Relaxed surfaces of MgN2Be2 (P-3m1)

Miller indices refer to the conventional cell with roughly a = 3.0 Å, c = 5.1 Å. A slab's termination, or an adsorbate's site, needn't be the most stable one. Unless it was free, the lattice is the bulk crystal's, which may come from another functional.

A (01-11) slab (12 Be, 6 Mg and 12 N atoms), relaxed in r2SCAN+rVV10:
30
Lattice="2.9358 0 0 -1.4679 5.6566 0 0 0 27.015" pbc="T T F"
Be 1.468 3.234 7.379
Mg 0 0.058 7.749
N 0 4.019 7.663
N 1.468 1.657 7.974
Be 0 2.394 8.525
Be 0 4.368 9.427
N 1.468 5.165 9.961
Mg 1.468 1.133 10.104
N 0 2.778 10.237
Be 1.468 3.583 10.77
Be 1.468 5.499 11.702
N 1.468 0.652 12.243
Mg 0 2.286 12.371
N 1.468 3.919 12.501
Be 0 4.726 13.042
Be 1.468 0.988 13.973
N 0 1.795 14.514
Mg 1.468 3.428 14.644
N 0 5.062 14.772
Be 0 0.214 15.313
Be 0 2.131 16.245
N 1.468 2.936 16.778
Mg 0 4.58 16.911
N 0 0.549 17.054
Be 1.468 1.346 17.588
Be 1.468 3.32 18.49
N 0 4.057 19.041
Mg 1.468 5.655 19.266
N 1.468 1.694 19.352
Be 0 2.48 19.636

A (0001) slab (6 Be, 3 Mg and 6 N atoms), relaxed in r2SCAN+rVV10:
15
Lattice="2.9358 0 0 -1.4679 2.5425 0 0 0 28.1841" pbc="T T F"
Be 0 1.695 7.238
N 1.468 0.847 7.583
Mg 0 0 9.034
N 0 1.695 10.439
Be 1.468 0.847 10.916
Be 0 1.695 12.214
N 1.468 0.847 12.692
Mg 0 0 14.092
N 0 1.695 15.492
Be 1.468 0.847 15.97
Be 0 1.695 17.268
N 1.468 0.847 17.745
Mg 0 0 19.15
N 0 1.695 20.601
Be 1.468 0.847 20.946

A (01-11) slab (18 Be, 9 Mg and 18 N atoms), relaxed in r2SCAN+rVV10 with the first 15 atoms held:
45
Lattice="2.9358 0 0 -1.4679 5.6566 0 0 0 33.8286" pbc="T T F"
Be 1.468 0.988 13.974
N 0 1.797 14.515
Mg 1.468 3.428 14.643
N 0 5.06 14.771
Be 0 0.212 15.313
Be 0 2.131 16.245
N 1.468 2.939 16.786
Mg 0 4.571 16.914
N 0 0.546 17.042
Be 1.468 1.355 17.584
Be 1.468 3.273 18.516
N 0 4.082 19.058
Mg 0 0.057 19.185
N 1.468 1.689 19.313
Be 0 2.497 19.855
Be 1.468 3.234 7.379
Mg 0 0.058 7.749
N 0 4.019 7.663
N 1.468 1.657 7.974
Be 0 2.394 8.525
Be 0 4.368 9.427
N 1.468 5.165 9.961
Mg 1.468 1.133 10.104
N 0 2.778 10.237
Be 1.468 3.583 10.77
Be 1.468 5.499 11.702
N 1.468 0.652 12.243
Mg 0 2.286 12.371
N 1.468 3.919 12.501
Be 0 4.726 13.042
Be 0 4.416 20.786
N 1.468 5.223 21.327
Mg 1.468 1.199 21.457
N 0 2.833 21.586
Be 1.468 3.643 22.126
Be 1.468 5.559 23.059
N 1.468 0.707 23.591
Mg 0 2.352 23.724
N 1.468 3.977 23.868
Be 0 4.774 24.402
Be 1.468 1.092 25.303
N 0 1.828 25.855
Mg 1.468 3.427 26.079
N 0 5.123 26.166
Be 0 0.252 26.449
